Relaxed surfaces of Zr4InC2 (Cmcm)

Miller indices refer to the conventional cell with roughly a = 3.5 Å, b = 11.6 Å, c = 12.2 Å. A slab's termination, or an adsorbate's site, needn't be the most stable one. Unless it was free, the lattice is the bulk crystal's, which may come from another functional.

A (001) slab (4 C, 2 In and 8 Zr atoms), relaxed in r2SCAN with the first 5 atoms held:
14
Lattice="3.4572 0 0 1.7286 5.7909 0 0 0 25.373" pbc="T T F"
Zr 1.729 1.018 11.785
In 1.729 4.522 11.785
Zr 3.457 2.988 13.588
C 1.729 1.572 14.106
Zr 0 0 14.829
Zr 1.729 2.82 7.497
C 3.457 4.135 8.067
Zr 1.729 5.769 8.835
C 1.729 1.554 9.387
Zr 3.457 2.936 10.005
C 3.457 4.219 15.51
Zr 1.729 2.761 16.091
Zr 3.458 4.825 17.625
In 3.457 1.443 18.164

A (130) slab (16 C, 8 In and 32 Zr atoms), relaxed in r2SCAN:
56
Lattice="7.7735 0 0 0 12.1766 0 0 0 24.42" pbc="T T F"
In 7.603 9.132 7.309
Zr 5.389 7.174 7.811
Zr 5.389 11.091 7.811
Zr 2.736 9.132 7.871
C 3.244 6.855 8.198
C 3.244 11.41 8.198
C 6.24 0.75 8.594
C 6.24 5.338 8.594
Zr 0.871 6.213 8.605
Zr 0.871 12.052 8.605
In 1.733 3.044 8.784
Zr 6.699 3.044 8.84
Zr 4.047 1.274 9.027
Zr 4.047 4.815 9.027
In 5.459 9.132 9.937
Zr 0.533 9.132 10.278
Zr 3.156 7.351 10.447
Zr 3.156 10.914 10.447
C 0.864 6.819 10.711
C 0.864 11.446 10.711
Zr 6.323 6.101 10.968
Zr 6.323 12.164 10.968
C 4.026 0.748 11.201
C 4.026 5.34 11.201
Zr 1.786 1.264 11.456
Zr 1.786 4.824 11.456
Zr 4.451 3.044 11.611
In 7.278 3.044 11.647
In 3.059 9.132 12.773
Zr 5.886 9.132 12.809
Zr 0.778 7.352 12.964
Zr 0.778 10.912 12.964
C 6.31 6.836 13.219
C 6.31 11.428 13.219
Zr 4.014 0.013 13.452
Zr 4.014 6.075 13.452
C 1.7 0.73 13.709
C 1.7 5.358 13.709
Zr 7.181 1.263 13.972
Zr 7.181 4.826 13.972
Zr 2.031 3.044 14.142
In 4.878 3.044 14.483
Zr 6.29 7.362 15.393
Zr 6.29 10.903 15.393
In 0.831 9.132 15.636
Zr 3.638 9.132 15.58
Zr 1.693 0.125 15.815
Zr 1.693 5.963 15.815
C 4.097 6.839 15.826
C 4.097 11.426 15.826
C 7.092 0.767 16.222
C 7.092 5.322 16.222
Zr 7.601 3.044 16.549
Zr 4.948 1.086 16.609
Zr 4.948 5.002 16.609
In 2.734 3.044 17.111

A (023) slab (32 C, 16 In and 64 Zr atoms), relaxed in r2SCAN:
112
Lattice="6.9144 0 0 1.7286 21.2151 0 0 0 28.295" pbc="T T F"
Zr 1.728 17.84 7.94
Zr 3.458 1.943 7.967
Zr 6.914 2.011 7.956
Zr 3.348 20.644 8.072
Zr 7.024 20.643 8.072
Zr 3.457 6.566 8.455
Zr 6.914 6.56 8.456
In 1.743 4.132 8.906
In 5.172 4.132 8.907
C 1.727 7.873 8.887
C 5.187 7.875 8.888
In 1.725 14.907 8.971
In 5.188 14.912 9.101
C 3.331 18.617 9.13
C 7.041 18.618 9.132
C 3.458 0.242 9.29
C 6.915 0.352 9.392
Zr 3.459 9.477 9.444
Zr 6.913 9.474 9.446
C 1.729 11.077 9.599
C 5.185 11.077 9.595
Zr 3.453 12.614 9.8
Zr 6.919 12.611 9.797
Zr 5.186 19.354 10.168
Zr 1.73 19.575 10.443
Zr 3.408 16.735 10.595
Zr 6.964 16.739 10.6
Zr 1.725 1.243 10.832
Zr 5.19 1.243 10.831
Zr 1.728 6.881 11.081
Zr 5.186 6.88 11.082
Zr 3.457 4.241 11.333
Zr 6.915 4.244 11.328
Zr 1.735 11.095 11.849
Zr 5.18 11.096 11.843
C 6.916 12.546 12.119
C 3.456 12.553 12.139
C 3.457 2.123 12.299
C 6.915 2.125 12.298
In 3.458 8.768 12.442
In 6.914 8.773 12.446
Zr 1.724 14.237 12.467
Zr 5.191 14.214 12.479
C 1.727 5.119 12.602
C 5.187 5.119 12.6
In 3.555 19.669 12.653
In 6.817 19.662 12.651
C 3.454 15.907 12.792
C 6.917 15.915 12.796
Zr 5.176 17.34 13.177
Zr 1.738 17.4 13.189
Zr 1.723 3.01 13.504
Zr 5.192 3.011 13.504
Zr 6.911 0.329 13.849
Zr 3.461 0.4 13.901
Zr 3.457 5.988 14.148
Zr 6.915 5.991 14.147
Zr 6.911 11.58 14.394
Zr 3.46 11.651 14.446
Zr 1.734 8.97 14.791
Zr 5.179 8.968 14.791
Zr 3.448 15.795 15.105
Zr 6.924 15.855 15.118
C 1.732 17.288 15.503
C 5.183 17.28 15.499
In 1.631 13.525 15.642
In 5.283 13.533 15.644
C 1.73 6.861 15.693
C 5.184 6.861 15.694
In 3.458 3.207 15.849
Zr 3.462 18.957 15.828
Zr 6.909 18.981 15.816
In 6.914 3.212 15.853
C 3.457 9.854 15.997
C 6.914 9.856 15.996
C 1.73 20.641 16.156
C 5.184 20.648 16.176
Zr 1.723 0.885 16.446
Zr 5.192 0.884 16.452
Zr 3.456 7.735 16.967
Zr 6.915 7.738 16.962
Zr 1.729 5.099 17.214
Zr 5.185 5.1 17.213
Zr 1.732 10.737 17.463
Zr 5.181 10.736 17.463
Zr 1.778 16.46 17.7
Zr 5.136 16.456 17.695
Zr 3.456 13.62 17.852
Zr 6.914 13.84 18.127
Zr 1.733 20.58 18.494
Zr 5.181 20.583 18.498
C 1.728 0.902 18.696
C 5.187 0.903 18.7
Zr 3.459 2.505 18.849
Zr 6.913 2.502 18.851
C 3.457 11.627 18.903
C 6.914 11.738 19.005
C 1.855 14.577 19.164
C 5.059 14.576 19.163
In 6.912 18.282 19.194
In 3.46 18.288 19.324
C 1.731 4.106 19.408
C 5.184 4.104 19.407
In 1.714 7.847 19.389
In 5.2 7.847 19.388
Zr 3.457 5.419 19.839
Zr 6.915 5.414 19.84
Zr 1.838 12.551 20.223
Zr 5.076 12.551 20.223
Zr 3.457 9.969 20.339
Zr 6.914 10.036 20.328
Zr 3.458 15.355 20.355

A (011) slab (12 C, 6 In and 24 Zr atoms), relaxed in r2SCAN with the first 18 atoms held:
42
Lattice="3.4572 0 0 0 16.805 0 0 0 27.7224" pbc="T T F"
In 0 0.49 11.698
Zr 1.729 6.401 11.696
Zr 1.729 14.931 11.83
Zr 0 9.066 11.881
C 1.729 4.13 12.158
C 0 7.002 13.079
Zr 1.729 2.066 13.356
Zr 0 13.006 13.406
Zr 0 4.731 13.54
In 1.729 10.642 13.538
C 1.729 14.357 14.076
Zr 1.729 7.562 14.716
Zr 0 15.964 14.716
C 1.729 0.766 15.357
In 1.729 4.481 15.894
Zr 0 10.392 15.892
Zr 0 2.117 16.026
Zr 1.729 13.057 16.077
Zr 0 2.21 7.49
Zr 1.729 4.754 7.834
C 0 0.11 8.213
C 1.729 2.864 8.883
Zr 0 14.814 9.125
In 0 6.704 9.248
Zr 1.729 9.217 9.25
Zr 1.729 0.648 9.422
C 0 10.445 9.9
Zr 0 3.556 10.545
Zr 1.729 11.987 10.661
C 0 13.565 11.124
C 0 8.123 16.38
C 1.729 11.031 17.3
Zr 0 6.116 17.529
Zr 1.729 0.237 17.693
Zr 1.729 8.755 17.814
In 0 14.597 18.008
C 0 1.702 18.235
Zr 0 11.517 18.592
Zr 1.729 3.256 18.684
C 0 4.772 19.518
Zr 1.729 5.991 20.188
In 0 8.563 20.323
